Relaxed point defects in Ca3B2P4 (C2/c)

Each is one defect in a periodic cell, named by the atoms that it adds and removes. Nearby atoms may have rearranged, and its site needn't be the most stable one. Unless it was free, the lattice is the bulk crystal's, which may come from another functional.

B in place of one P atom (B13Ca18P23, charge -1, atomic moments summing to 0.5 μB), loosely relaxed in r2SCAN:
54
Lattice="-6.201 -4.596 5.8437 6.1354 -4.596 5.993 -0.0328 9.1919 5.9184" pbc="T T T"
Ca 0.007 0.977 1.476
P 1.957 -0.685 2.421
P -1.958 0.658 3.534
Ca 0.141 -0.967 4.546
B 2.121 0.675 5.177
P -4.161 -3.946 5.305
B -2.522 0.981 5.446
B 3.501 -3.542 5.55
P 1.462 -3.194 5.739
Ca 1.591 3.349 5.716
Ca -1.472 -3.485 6.045
P 4.525 -1.743 6.038
P -1.725 2.859 5.958
Ca -1.563 5.741 6.068
P -2.021 -0.699 6.458
B 2.226 -0.152 6.465
Ca -0.093 1.021 7.391
P 1.935 -0.577 8.28
B -2.568 -0.999 8.386
B 3.639 -5.614 8.48
B 3.599 3.588 8.493
Ca 1.586 -3.458 8.584
Ca -4.683 1.145 8.65
P -4.532 -1.694 8.702
P 1.692 -6.341 8.816
P 1.659 2.831 8.777
Ca 1.456 5.703 8.776
P -1.794 -2.853 8.938
P -1.731 6.332 8.944
Ca 4.568 -1.134 9.03
P 4.41 1.732 9.039
Ca -1.591 3.467 9.05
Ca -1.654 -5.731 9.057
B -3.674 5.591 9.282
B -3.776 -3.539 9.384
P -2.053 0.677 9.434
B 2.448 1.021 9.402
P 4.095 5.272 9.53
Ca -0.062 -1.008 10.342
P 1.933 0.619 11.327
B -2.583 0.98 11.38
Ca 1.464 3.307 11.644
Ca 1.473 -5.772 11.664
P 1.659 -2.897 11.731
P -4.539 1.681 11.696
Ca -1.597 -3.476 11.944
P -1.786 2.821 11.918
B -3.72 3.563 12.248
B 2.452 -1.053 12.306
P -2.039 -0.696 12.404
P 4.09 3.938 12.465
Ca -0.09 0.986 13.376
P 1.925 -0.698 14.245
Ca -0.09 -0.981 16.297
